Relaxed structures from a DFT study of an adlayer of NH on Si-terminated TaSi2(10-12)

They can include metastable forms and reference structures, such as a clean host or a free molecule. Learned potentials proposed many of the starting structures, and made any amorphous part.

A slab (H12N12Si60Ta27), relaxed in rev-vdW-DF2 with the first 45 atoms held:
111
Lattice="14.3049 0 0 -4.6427 10.6756 0 0 0 25" pbc="T T F"
Si 10.787 1.638 6
Si 6.519 2.264 6.038
Si -0.298 5.197 6
Si 9.74 5.822 6.038
Si 2.923 8.755 6
Si -1.344 9.381 6.038
Si 13.721 0.529 6.488
Si 2.636 4.087 6.488
Si 5.857 7.646 6.488
Ta 8.317 0.564 6.88
Si 4.068 1.101 6.86
Ta 11.538 4.123 6.88
Si 7.289 4.66 6.86
Ta 0.454 7.681 6.88
Si 10.509 8.218 6.86
Ta 0.257 3.004 7.31
Ta 3.478 6.563 7.31
Ta 6.698 10.121 7.31
Ta 1.67 0.107 7.74
Ta 4.891 3.665 7.74
Ta 8.112 7.224 7.74
Si 9.069 3.049 7.759
Si -2.015 6.607 7.759
Si 1.205 10.166 7.759
Si 12.182 1.921 8.132
Si 1.098 5.48 8.132
Si 4.319 9.038 8.132
Si 6.761 2.045 8.581
Si 2.493 2.671 8.62
Si 9.981 5.604 8.581
Si 5.714 6.229 8.62
Si -1.103 9.162 8.581
Si 8.935 9.788 8.62
Si 9.695 0.936 9.069
Si -1.389 4.494 9.069
Si 1.831 8.053 9.069
Si 0.042 1.508 9.442
Si 3.263 5.067 9.442
Si 6.483 8.625 9.442
Ta 4.291 0.971 9.461
Ta 7.512 4.53 9.461
Ta 10.733 8.088 9.461
Ta 10.536 3.411 9.891
Ta -0.548 6.97 9.891
Ta 2.672 10.528 9.891
Si 5.055 3.436 10.322
Si 8.269 6.993 10.302
Ta 4.081 7.611 10.336
Si -2.803 10.544 10.311
Ta 11.931 0.514 10.369
Ta 0.85 4.091 10.401
Si 8.174 2.303 10.694
Si 11.41 5.881 10.692
Si 0.309 9.441 10.668
Si 2.759 2.482 11.146
Si 9.213 9.593 11.147
Si 12.795 3.099 11.236
Si 6.005 6.027 11.154
Si 4.926 10.166 11.213
Si 1.714 6.601 11.268
Si 5.635 1.295 11.626
Si -2.226 8.431 11.642
Si 8.871 4.856 11.668
Ta 0.347 1.346 12.035
Ta 3.579 4.897 12.031
Si 2.45 9.081 12.012
Si 10.292 1.976 12.127
Si -0.802 5.566 12.091
Ta 6.813 8.46 12.052
Ta 3.315 0.224 12.405
Ta 6.53 3.753 12.444
Ta 9.777 7.328 12.381
Ta -0.006 8.144 12.846
Ta 7.827 0.889 12.866
Ta 11.131 4.557 12.948
Si 12.358 0.483 13.023
Si 4.531 7.673 12.954
Si 1.307 4.079 13.221
Si 3.405 2.617 13.517
Si 6.695 6.166 13.515
Si 9.845 9.729 13.533
N 1.55 0.186 13.582
N 4.746 3.761 13.591
N 8.036 7.321 13.6
Si 12.765 2.703 13.737
Si 8.883 3.244 13.671
N 0.293 2.731 13.816
N 3.596 6.404 13.803
Si 4.865 9.87 13.766
N 6.699 9.925 13.843
Si 1.859 6.66 13.895
N 10.9 6.527 13.999
N -0.275 9.976 14.019
N 7.354 2.598 14.158
Si -1.637 6.51 14.209
Si 1.528 9.911 14.172
H 1.619 0.675 14.48
H 4.828 4.22 14.503
H 8.096 7.808 14.501
N 1.291 5.199 14.622
H 0.651 2.354 14.705
N 9.986 3.961 14.688
H 4.012 6.08 14.686
H 7.1 9.588 14.727
N 1.447 8.146 14.78
H 10.393 6.402 14.884
H -0.796 9.834 14.892
H 6.929 2.576 15.087
H 0.381 5.27 15.105
H 9.85 4.459 15.567
H 0.931 8.008 15.658

A slab (H15N15Si60Ta27), relaxed in rev-vdW-DF2 with the first 45 atoms held:
117
Lattice="14.3049 0 0 -4.6427 10.6756 0 0 0 25" pbc="T T F"
Si 10.787 1.638 6
Si 6.519 2.264 6.038
Si -0.298 5.197 6
Si 9.74 5.822 6.038
Si 2.923 8.755 6
Si -1.344 9.381 6.038
Si 13.721 0.529 6.488
Si 2.636 4.087 6.488
Si 5.857 7.646 6.488
Ta 8.317 0.564 6.88
Si 4.068 1.101 6.86
Ta 11.538 4.123 6.88
Si 7.289 4.66 6.86
Ta 0.454 7.681 6.88
Si 10.509 8.218 6.86
Ta 0.257 3.004 7.31
Ta 3.478 6.563 7.31
Ta 6.698 10.121 7.31
Ta 1.67 0.107 7.74
Ta 4.891 3.665 7.74
Ta 8.112 7.224 7.74
Si 9.069 3.049 7.759
Si -2.015 6.607 7.759
Si 1.205 10.166 7.759
Si 12.182 1.921 8.132
Si 1.098 5.48 8.132
Si 4.319 9.038 8.132
Si 6.761 2.045 8.581
Si 2.493 2.671 8.62
Si 9.981 5.604 8.581
Si 5.714 6.229 8.62
Si -1.103 9.162 8.581
Si 8.935 9.788 8.62
Si 9.695 0.936 9.069
Si -1.389 4.494 9.069
Si 1.831 8.053 9.069
Si 0.042 1.508 9.442
Si 3.263 5.067 9.442
Si 6.483 8.625 9.442
Ta 4.291 0.971 9.461
Ta 7.512 4.53 9.461
Ta 10.733 8.088 9.461
Ta 10.536 3.411 9.891
Ta -0.548 6.97 9.891
Ta 2.672 10.528 9.891
Si 5.064 3.422 10.31
Si 8.278 6.981 10.305
Si -2.807 10.541 10.307
Ta 11.93 0.541 10.413
Ta 0.851 4.1 10.405
Ta 4.077 7.638 10.397
Si 8.172 2.31 10.692
Si 11.394 5.887 10.69
Si 0.309 9.435 10.668
Si 2.759 2.481 11.142
Si 5.999 6.028 11.143
Si 9.201 9.588 11.138
Si 12.791 3.08 11.248
Si 1.723 6.607 11.257
Si 4.944 10.159 11.264
Si 5.605 1.295 11.636
Si 8.87 4.864 11.632
Si -2.239 8.428 11.638
Ta 0.355 1.325 12.027
Ta 3.6 4.868 12.017
Ta 6.824 8.42 12.015
Si 2.409 9.073 12.01
Si 10.246 1.984 12.063
Si -0.827 5.567 12.066
Ta 3.305 0.227 12.4
Ta 6.559 3.769 12.403
Ta 9.777 7.329 12.393
Ta 7.783 0.891 12.837
Ta -0.026 8.133 12.836
Ta 11.067 4.535 12.945
Si 12.495 0.485 13.249
Si 1.379 4.093 13.205
Si 4.633 7.599 13.205
Si 3.467 2.602 13.519
Si 6.708 6.139 13.515
Si 9.924 9.702 13.506
N 1.571 0.2 13.601
N 4.809 3.744 13.591
N 8.041 7.29 13.596
N 0.359 2.764 13.794
N 3.571 6.293 13.781
N 6.786 9.838 13.787
Si 12.899 3.053 13.856
Si 1.842 6.663 13.866
Si 5.049 10.16 13.888
N 7.536 2.765 14.02
N 10.887 6.47 14.004
N -0.327 9.944 14.019
Si 9.285 2.606 14.18
Si -1.644 6.44 14.232
Si 1.471 9.945 14.152
H 1.625 0.674 14.508
H 4.873 4.23 14.492
H 8.098 7.775 14.498
N 1.305 5.201 14.612
N 4.554 8.687 14.63
N 12.445 1.574 14.654
H 0.68 2.361 14.685
H 3.88 5.893 14.68
H 7.102 9.431 14.681
N 10.171 3.864 14.818
N 1.446 8.148 14.768
N 9.303 0.93 14.855
H 6.985 2.652 14.88
H 10.384 6.371 14.895
H -0.842 9.817 14.898
H 0.386 5.248 15.079
H 3.647 8.679 15.109
H 11.57 1.631 15.184
H 9.888 4.474 15.587
H 0.935 8.002 15.648
H 8.786 0.751 15.725

A slab (H15N15Si60Ta27), relaxed in rev-vdW-DF2 with the first 45 atoms held:
117
Lattice="14.3049 0 0 -4.6427 10.6756 0 0 0 25" pbc="T T F"
Si 10.787 1.638 6
Si 6.519 2.264 6.038
Si -0.298 5.197 6
Si 9.74 5.822 6.038
Si 2.923 8.755 6
Si -1.344 9.381 6.038
Si 13.721 0.529 6.488
Si 2.636 4.087 6.488
Si 5.857 7.646 6.488
Ta 8.317 0.564 6.88
Si 4.068 1.101 6.86
Ta 11.538 4.123 6.88
Si 7.289 4.66 6.86
Ta 0.454 7.681 6.88
Si 10.509 8.218 6.86
Ta 0.257 3.004 7.31
Ta 3.478 6.563 7.31
Ta 6.698 10.121 7.31
Ta 1.67 0.107 7.74
Ta 4.891 3.665 7.74
Ta 8.112 7.224 7.74
Si 9.069 3.049 7.759
Si -2.015 6.607 7.759
Si 1.205 10.166 7.759
Si 12.182 1.921 8.132
Si 1.098 5.48 8.132
Si 4.319 9.038 8.132
Si 6.761 2.045 8.581
Si 2.493 2.671 8.62
Si 9.981 5.604 8.581
Si 5.714 6.229 8.62
Si -1.103 9.162 8.581
Si 8.935 9.788 8.62
Si 9.695 0.936 9.069
Si -1.389 4.494 9.069
Si 1.831 8.053 9.069
Si 0.042 1.508 9.442
Si 3.263 5.067 9.442
Si 6.483 8.625 9.442
Ta 4.291 0.971 9.461
Ta 7.512 4.53 9.461
Ta 10.733 8.088 9.461
Ta 10.536 3.411 9.891
Ta -0.548 6.97 9.891
Ta 2.672 10.528 9.891
Si 5.062 3.429 10.313
Si 8.275 6.985 10.31
Si -2.82 10.569 10.297
Ta 11.935 0.533 10.408
Ta 0.847 4.108 10.405
Ta 4.081 7.635 10.394
Si 8.174 2.306 10.691
Si 11.396 5.883 10.68
Si 0.326 9.443 10.661
Si 2.758 2.493 11.147
Si 5.998 6.024 11.146
Si 9.205 9.584 11.138
Si 12.779 3.045 11.22
Si 1.724 6.624 11.249
Si 4.949 10.16 11.271
Si 5.613 1.307 11.635
Si 8.883 4.854 11.623
Si -2.234 8.46 11.607
Ta 0.358 1.328 12.03
Ta 3.585 4.878 12.02
Ta 6.81 8.42 12.013
Si 2.44 9.101 12.024
Si 10.259 1.993 12.07
Si -0.823 5.552 12.108
Ta 3.308 0.244 12.389
Ta 6.562 3.766 12.408
Ta 9.778 7.326 12.41
Ta 7.799 0.896 12.839
Ta 0.008 8.179 12.841
Ta 11.044 4.546 12.986
Si 12.485 0.47 13.228
Si 1.361 4.132 13.205
Si 4.619 7.591 13.212
Si 3.454 2.621 13.537
Si 6.683 6.137 13.516
Si 9.928 9.707 13.498
N 1.577 0.203 13.599
N 4.807 3.752 13.59
Si -2.069 7.1 13.646
N 8.013 7.293 13.577
N 0.385 2.768 13.773
Si 12.911 3.023 13.78
N 3.54 6.296 13.796
N 6.788 9.831 13.794
Si 1.821 6.694 13.879
Si 5.053 10.139 13.882
N 7.535 2.775 14.038
N -0.304 10.024 14.023
N 10.759 6.352 14.139
Si 1.477 9.987 14.136
Si 9.279 2.578 14.188
H 1.628 0.68 14.506
H 4.878 4.243 14.488
H 8.085 7.761 14.486
N 12.454 1.563 14.62
N 1.235 5.243 14.617
N 4.551 8.677 14.639
H 0.691 2.382 14.677
H 3.855 5.899 14.694
H 7.111 9.436 14.69
N 10.204 3.803 14.843
N 1.442 8.193 14.779
N 9.289 0.903 14.851
H 6.977 2.666 14.892
H -0.829 9.873 14.891
H 0.282 5.305 14.996
H 10.377 6.365 15.09
H 3.643 8.681 15.115
H 11.59 1.649 15.164
H 9.902 4.424 15.596
H 8.765 0.716 15.714
H 0.933 8.065 15.661

A slab (H15N15Si60Ta27), relaxed in rev-vdW-DF2 with the first 45 atoms held:
117
Lattice="14.3049 0 0 -4.6427 10.6756 0 0 0 25" pbc="T T F"
Si 10.787 1.638 6
Si 6.519 2.264 6.038
Si -0.298 5.197 6
Si 9.74 5.822 6.038
Si 2.923 8.755 6
Si -1.344 9.381 6.038
Si 13.721 0.529 6.488
Si 2.636 4.087 6.488
Si 5.857 7.646 6.488
Ta 8.317 0.564 6.88
Si 4.068 1.101 6.86
Ta 11.538 4.123 6.88
Si 7.289 4.66 6.86
Ta 0.454 7.681 6.88
Si 10.509 8.218 6.86
Ta 0.257 3.004 7.31
Ta 3.478 6.563 7.31
Ta 6.698 10.121 7.31
Ta 1.67 0.107 7.74
Ta 4.891 3.665 7.74
Ta 8.112 7.224 7.74
Si 9.069 3.049 7.759
Si -2.015 6.607 7.759
Si 1.205 10.166 7.759
Si 12.182 1.921 8.132
Si 1.098 5.48 8.132
Si 4.319 9.038 8.132
Si 6.761 2.045 8.581
Si 2.493 2.671 8.62
Si 9.981 5.604 8.581
Si 5.714 6.229 8.62
Si -1.103 9.162 8.581
Si 8.935 9.788 8.62
Si 9.695 0.936 9.069
Si -1.389 4.494 9.069
Si 1.831 8.053 9.069
Si 0.042 1.508 9.442
Si 3.263 5.067 9.442
Si 6.483 8.625 9.442
Ta 4.291 0.971 9.461
Ta 7.512 4.53 9.461
Ta 10.733 8.088 9.461
Ta 10.536 3.411 9.891
Ta -0.548 6.97 9.891
Ta 2.672 10.528 9.891
Si 5.052 3.441 10.308
Si 8.265 7 10.316
Si -2.823 10.535 10.308
Ta 11.945 0.519 10.389
Ta 0.854 4.09 10.402
Ta 4.079 7.674 10.39
Si 8.18 2.345 10.678
Si 11.384 5.868 10.7
Si 0.303 9.435 10.69
Si 2.769 2.476 11.144
Si 5.96 6.048 11.167
Si 1.708 6.602 11.216
Si 9.187 9.536 11.151
Si 12.825 3.035 11.273
Si 4.917 10.225 11.283
Si 5.626 1.321 11.645
Si -2.226 8.405 11.617
Si 8.844 4.91 11.658
Ta 0.374 1.283 12.016
Si 10.302 1.983 12.01
Ta 3.593 4.901 12.027
Ta 6.732 8.47 11.956
Si -0.811 5.533 12.069
Si 2.44 9.097 12.106
Ta 3.308 0.211 12.416
Ta 6.567 3.812 12.404
Ta 9.761 7.288 12.463
Ta 11.044 4.438 12.842
Ta 7.858 1.085 12.934
Ta -0.06 8.051 12.99
Si 12.497 0.464 13.196
Si 1.437 4.048 13.242
Si 4.572 7.817 13.201
Si 7.296 6.291 13.269
Si 3.529 2.601 13.503
Si 9.897 9.633 13.48
N 1.542 0.145 13.581
N 4.84 3.797 13.603
Si 1.081 10.412 13.604
N 0.394 2.718 13.787
N 3.694 6.376 13.753
Si 1.898 6.58 13.758
N 6.832 9.817 13.792
Si 12.959 3.001 13.87
Si 5.132 10.283 13.902
N 7.648 2.964 14.033
Si 9.423 2.907 14.129
N 10.771 6.306 14.069
N -0.466 9.854 14.111
Si -1.788 6.1 14.204
H 1.606 0.602 14.497
H 4.871 4.29 14.503
N 12.467 1.54 14.63
N 1.433 5.137 14.632
N 4.471 8.868 14.648
H 7.183 9.348 14.639
N 6.759 0.405 14.741
H 0.715 2.321 14.682
H 4.002 6.01 14.664
N 9.471 1.147 14.773
N -1.763 4.43 14.847
H 7.129 2.862 14.915
H 10.217 6.172 14.922
N -0.839 7.303 14.858
H 3.531 9.02 15.038
H 11.568 1.541 15.123
H -0.824 9.865 15.071
H 0.583 5.262 15.192
H 6.397 1.081 15.425
H 8.872 0.986 15.596
H -1.137 7.932 15.606
H 12.017 4.229 15.706

A slab (H15N15Si60Ta27), relaxed in rev-vdW-DF2 with the first 45 atoms held:
117
Lattice="14.3049 0 0 -4.6427 10.6756 0 0 0 25" pbc="T T F"
Si 10.787 1.638 6
Si 6.519 2.264 6.038
Si -0.298 5.197 6
Si 9.74 5.822 6.038
Si 2.923 8.755 6
Si -1.344 9.381 6.038
Si 13.721 0.529 6.488
Si 2.636 4.087 6.488
Si 5.857 7.646 6.488
Ta 8.317 0.564 6.88
Si 4.068 1.101 6.86
Ta 11.538 4.123 6.88
Si 7.289 4.66 6.86
Ta 0.454 7.681 6.88
Si 10.509 8.218 6.86
Ta 0.257 3.004 7.31
Ta 3.478 6.563 7.31
Ta 6.698 10.121 7.31
Ta 1.67 0.107 7.74
Ta 4.891 3.665 7.74
Ta 8.112 7.224 7.74
Si 9.069 3.049 7.759
Si -2.015 6.607 7.759
Si 1.205 10.166 7.759
Si 12.182 1.921 8.132
Si 1.098 5.48 8.132
Si 4.319 9.038 8.132
Si 6.761 2.045 8.581
Si 2.493 2.671 8.62
Si 9.981 5.604 8.581
Si 5.714 6.229 8.62
Si -1.103 9.162 8.581
Si 8.935 9.788 8.62
Si 9.695 0.936 9.069
Si -1.389 4.494 9.069
Si 1.831 8.053 9.069
Si 0.042 1.508 9.442
Si 3.263 5.067 9.442
Si 6.483 8.625 9.442
Ta 4.291 0.971 9.461
Ta 7.512 4.53 9.461
Ta 10.733 8.088 9.461
Ta 10.536 3.411 9.891
Ta -0.548 6.97 9.891
Ta 2.672 10.528 9.891
Si 5.059 3.419 10.288
Si 8.244 6.998 10.316
Ta 4.064 7.619 10.328
Si -2.802 10.543 10.326
Ta 11.924 0.547 10.407
Ta 0.863 4.073 10.396
Si 8.204 2.297 10.695
Si 11.421 5.889 10.67
Si 0.292 9.433 10.698
Si 9.182 9.608 11.149
Si 2.782 2.467 11.158
Si 4.911 10.093 11.175
Si 12.801 3.068 11.273
Si 5.975 6.043 11.252
Si 1.74 6.608 11.276
Si 8.909 4.851 11.55
Si 5.65 1.293 11.641
Si -2.247 8.432 11.651
Ta 0.367 1.329 12.033
Ta 3.619 4.906 11.986
Si -0.753 5.521 12.024
Si 2.38 9.077 11.979
Ta 6.748 8.428 12.064
Si 10.25 2.032 12.185
Ta 6.581 3.728 12.331
Ta 3.352 0.203 12.43
Ta 9.755 7.366 12.377
Ta 11.073 4.611 12.837
Ta -0.038 7.988 12.81
Ta 7.834 0.926 12.958
Si 12.384 0.567 13.201
Si 1.466 4.066 13.248
Si 3.545 2.629 13.514
N 4.834 3.835 13.55
Si 9.898 9.751 13.518
N 1.592 0.205 13.611
N 8.001 7.318 13.593
Si 2.227 6.546 13.716
Si 4.974 9.896 13.664
N 0.353 2.784 13.814
Si 7.106 5.829 13.824
Si 4.815 7.274 13.756
N 6.773 9.882 13.798
Si 12.921 3.126 13.885
N 7.651 2.728 14.037
Si 8.754 4.109 13.982
N 10.813 6.472 14.007
N -0.263 9.853 14.035
Si -1.705 6.384 14.137
Si 1.49 9.691 14.114
H 4.891 4.431 14.397
H 1.653 0.69 14.512
H 8.104 7.821 14.482
N 12.338 1.671 14.625
N 1.53 5.21 14.608
N 1.568 7.964 14.628
H 0.658 2.371 14.709
H 7.057 9.528 14.721
N 7.045 0.225 14.832
N -1.803 4.604 14.779
N 5.72 6.151 14.835
N 4.536 8.655 14.809
H 7.063 2.695 14.88
H 10.301 6.347 14.889
H -0.789 9.747 14.909
H 11.392 1.76 15.015
H 0.708 5.342 15.209
H 3.703 8.813 15.378
H 1.14 7.693 15.522
H 6.774 0.814 15.622
H 12.023 4.48 15.679
H 5.845 6.522 15.78

A slab (H18N18Si60Ta27), relaxed in rev-vdW-DF2 with the first 45 atoms held:
123
Lattice="14.3049 0 0 -4.6427 10.6756 0 0 0 25" pbc="T T F"
Si 10.787 1.638 6
Si 6.519 2.264 6.038
Si -0.298 5.197 6
Si 9.74 5.822 6.038
Si 2.923 8.755 6
Si -1.344 9.381 6.038
Si 13.721 0.529 6.488
Si 2.636 4.087 6.488
Si 5.857 7.646 6.488
Ta 8.317 0.564 6.88
Si 4.068 1.101 6.86
Ta 11.538 4.123 6.88
Si 7.289 4.66 6.86
Ta 0.454 7.681 6.88
Si 10.509 8.218 6.86
Ta 0.257 3.004 7.31
Ta 3.478 6.563 7.31
Ta 6.698 10.121 7.31
Ta 1.67 0.107 7.74
Ta 4.891 3.665 7.74
Ta 8.112 7.224 7.74
Si 9.069 3.049 7.759
Si -2.015 6.607 7.759
Si 1.205 10.166 7.759
Si 12.182 1.921 8.132
Si 1.098 5.48 8.132
Si 4.319 9.038 8.132
Si 6.761 2.045 8.581
Si 2.493 2.671 8.62
Si 9.981 5.604 8.581
Si 5.714 6.229 8.62
Si -1.103 9.162 8.581
Si 8.935 9.788 8.62
Si 9.695 0.936 9.069
Si -1.389 4.494 9.069
Si 1.831 8.053 9.069
Si 0.042 1.508 9.442
Si 3.263 5.067 9.442
Si 6.483 8.625 9.442
Ta 4.291 0.971 9.461
Ta 7.512 4.53 9.461
Ta 10.733 8.088 9.461
Ta 10.536 3.411 9.891
Ta -0.548 6.97 9.891
Ta 2.672 10.528 9.891
Si 5.064 3.429 10.3
Si 8.285 6.988 10.3
Si -2.8 10.546 10.3
Ta 11.931 0.533 10.409
Ta 0.846 4.092 10.408
Ta 4.067 7.65 10.408
Si 8.165 2.316 10.682
Si 11.385 5.874 10.682
Si 0.301 9.433 10.682
Si 2.776 2.486 11.139
Si 5.996 6.044 11.139
Si 9.217 9.603 11.139
Si 12.794 3.041 11.282
Si 1.71 6.6 11.282
Si 4.931 10.159 11.282
Si 5.629 1.322 11.601
Si 8.849 4.881 11.6
Si -2.235 8.439 11.6
Ta 0.4 1.316 12.015
Si 10.241 1.964 12.026
Ta 3.62 4.875 12.015
Si -0.844 5.523 12.026
Ta 6.841 8.433 12.015
Si 2.377 9.081 12.026
Ta 3.346 0.228 12.384
Ta 6.567 3.786 12.384
Ta 9.788 7.345 12.384
Ta 7.741 0.932 12.908
Ta 10.961 4.49 12.908
Ta -0.123 8.049 12.908
Si 12.535 0.536 13.232
Si 1.45 4.095 13.231
Si 4.671 7.654 13.232
Si 3.505 2.596 13.515
Si 6.726 6.155 13.516
Si 9.947 9.713 13.516
N 1.619 0.188 13.594
N 4.84 3.746 13.595
N 8.061 7.305 13.594
N 0.411 2.755 13.766
N 3.632 6.313 13.766
N 6.853 9.872 13.766
Si -1.32 3.112 13.899
Si 1.901 6.671 13.899
Si 5.122 10.231 13.902
N 7.624 2.84 13.97
N 10.844 6.399 13.97
N -0.24 9.958 13.97
Si 9.36 2.63 14.156
Si -1.725 6.188 14.155
Si 1.496 9.746 14.155
H 1.671 0.678 14.494
H 4.892 4.236 14.495
H 8.113 7.794 14.495
N 12.476 1.638 14.633
N 1.391 5.197 14.633
N 4.612 8.757 14.635
H 0.724 2.35 14.662
H 3.945 5.909 14.663
H 7.166 9.467 14.662
N 6.865 0.403 14.851
N 9.541 1.021 14.887
H 7.11 2.771 14.858
N 10.08 3.966 14.851
N -1.548 4.578 14.883
H 10.331 6.331 14.858
N -1.003 7.523 14.851
N 1.673 8.136 14.883
H -0.752 9.889 14.859
H 11.604 1.624 15.172
H 0.518 5.183 15.171
H 3.74 8.745 15.174
H 6.24 1.078 15.304
H 9.447 4.642 15.292
H -1.636 8.198 15.293
H 8.863 0.836 15.643
H 12.078 4.391 15.638
H 0.995 7.95 15.638

A slab (H18N18Si60Ta27), relaxed in rev-vdW-DF2 with the first 45 atoms held:
123
Lattice="14.3049 0 0 -4.6427 10.6756 0 0 0 25" pbc="T T F"
Si 10.787 1.638 6
Si 6.519 2.264 6.038
Si -0.298 5.197 6
Si 9.74 5.822 6.038
Si 2.923 8.755 6
Si -1.344 9.381 6.038
Si 13.721 0.529 6.488
Si 2.636 4.087 6.488
Si 5.857 7.646 6.488
Ta 8.317 0.564 6.88
Si 4.068 1.101 6.86
Ta 11.538 4.123 6.88
Si 7.289 4.66 6.86
Ta 0.454 7.681 6.88
Si 10.509 8.218 6.86
Ta 0.257 3.004 7.31
Ta 3.478 6.563 7.31
Ta 6.698 10.121 7.31
Ta 1.67 0.107 7.74
Ta 4.891 3.665 7.74
Ta 8.112 7.224 7.74
Si 9.069 3.049 7.759
Si -2.015 6.607 7.759
Si 1.205 10.166 7.759
Si 12.182 1.921 8.132
Si 1.098 5.48 8.132
Si 4.319 9.038 8.132
Si 6.761 2.045 8.581
Si 2.493 2.671 8.62
Si 9.981 5.604 8.581
Si 5.714 6.229 8.62
Si -1.103 9.162 8.581
Si 8.935 9.788 8.62
Si 9.695 0.936 9.069
Si -1.389 4.494 9.069
Si 1.831 8.053 9.069
Si 0.042 1.508 9.442
Si 3.263 5.067 9.442
Si 6.483 8.625 9.442
Ta 4.291 0.971 9.461
Ta 7.512 4.53 9.461
Ta 10.733 8.088 9.461
Ta 10.536 3.411 9.891
Ta -0.548 6.97 9.891
Ta 2.672 10.528 9.891
Si 5.063 3.476 10.303
Si 8.271 6.982 10.315
Si -2.752 10.569 10.338
Ta 11.937 0.542 10.413
Ta 0.858 4.085 10.363
Ta 4.078 7.671 10.386
Si 8.18 2.333 10.703
Si 11.384 5.869 10.698
Si 0.309 9.458 10.698
Si 9.216 9.592 11.134
Si 2.785 2.482 11.184
Si 5.974 6.018 11.161
Si 12.805 3.038 11.316
Si 1.67 6.65 11.251
Si 4.911 10.178 11.257
Si 5.691 1.398 11.531
Si 8.843 4.881 11.606
Si -2.222 8.476 11.601
Ta 0.427 1.331 12.003
Ta 3.539 4.969 11.953
Si -0.811 5.499 12.008
Ta 6.819 8.432 12.02
Si 10.232 1.945 12.096
Si 2.38 9.036 12.086
Ta 6.606 3.755 12.448
Ta 9.788 7.333 12.405
Ta 3.477 0.248 12.55
Ta 7.752 0.864 12.874
Ta 10.971 4.456 12.91
Ta -0.08 7.995 12.866
Si 12.52 0.506 13.197
Si 1.457 4.311 13.248
Si 4.152 2.905 13.251
Si 4.644 7.716 13.311
N 1.622 0.141 13.542
Si 6.686 6.117 13.494
Si 9.923 9.716 13.495
N 8.034 7.275 13.601
N 0.602 2.821 13.733
Si -1.158 3.055 13.813
N 3.554 6.388 13.789
N 6.771 9.902 13.757
N 7.641 2.761 14.03
N 10.888 6.398 13.981
Si -1.688 6.149 14.119
N -0.099 9.817 14.051
Si 5.065 10.397 14.189
N 3.636 1.677 14.293
Si 9.37 2.521 14.321
Si 1.842 6.838 14.255
H 1.742 0.679 14.412
Si 1.605 9.567 14.362
H 8.082 7.751 14.51
N 12.599 1.621 14.583
H 0.984 2.435 14.611
H 3.941 5.833 14.569
H 7.127 9.442 14.61
N 4.693 8.788 14.745
N 7.045 0.301 14.775
N 10.053 3.972 14.838
N -1.591 4.492 14.757
N 1.42 5.228 14.77
N -0.791 7.371 14.773
H 7.066 2.604 14.868
H 10.392 6.326 14.88
H -0.694 9.685 14.88
H 4.292 1.354 15.011
H 11.736 1.68 15.134
H 9.371 4.658 15.18
N 9.784 1.114 15.298
H 0.553 5.137 15.307
H 3.834 8.698 15.293
N 1.897 8.183 15.405
H 12.008 4.264 15.481
H 7.333 0.658 15.685
H -0.61 7.749 15.7
H 10.126 1.159 16.263
H 2.246 8.212 16.367
